Relaxed surfaces of ZnCdOS (Pca21)

Miller indices refer to the conventional cell with roughly a = 6.2 Å, b = 7.9 Å, c = 5.7 Å. A slab's termination, or an adsorbate's site, needn't be the most stable one. Unless it was free, the lattice is the bulk crystal's, which may come from another functional.

A (010) slab (8 Cd, 8 O, 8 S and 8 Zn atoms), relaxed in r2SCAN:
32
Lattice="5.4812 0 0 0 5.9227 0 0 0 28.309" pbc="T T F"
S 2.335 0.1 7.068
S 5.076 2.862 7.068
Cd 5.247 0.33 7.394
Cd 2.507 2.631 7.394
Zn 0.011 3.54 9.289
Zn 2.751 5.344 9.289
O 2.01 3.512 9.352
O 4.751 5.372 9.352
O 2.005 0.538 10.703
Zn 0.028 0.615 10.713
Zn 2.768 2.346 10.713
O 4.746 2.423 10.703
Cd 5.077 3.177 12.8
Cd 2.336 5.707 12.8
S 2.23 3.092 12.88
S 4.97 5.792 12.88
S 2.23 0.13 15.429
S 4.97 2.831 15.429
Cd 5.077 0.216 15.509
Cd 2.336 2.745 15.509
O 2.005 3.499 17.606
Zn 0.028 3.577 17.596
Zn 2.768 5.307 17.596
O 4.746 5.385 17.606
Zn 0.011 0.579 19.02
O 2.01 0.551 18.957
Zn 2.751 2.383 19.02
O 4.751 2.411 18.957
Cd 5.247 3.292 20.915
Cd 2.507 5.592 20.915
S 2.335 3.061 21.241
S 5.076 5.823 21.241
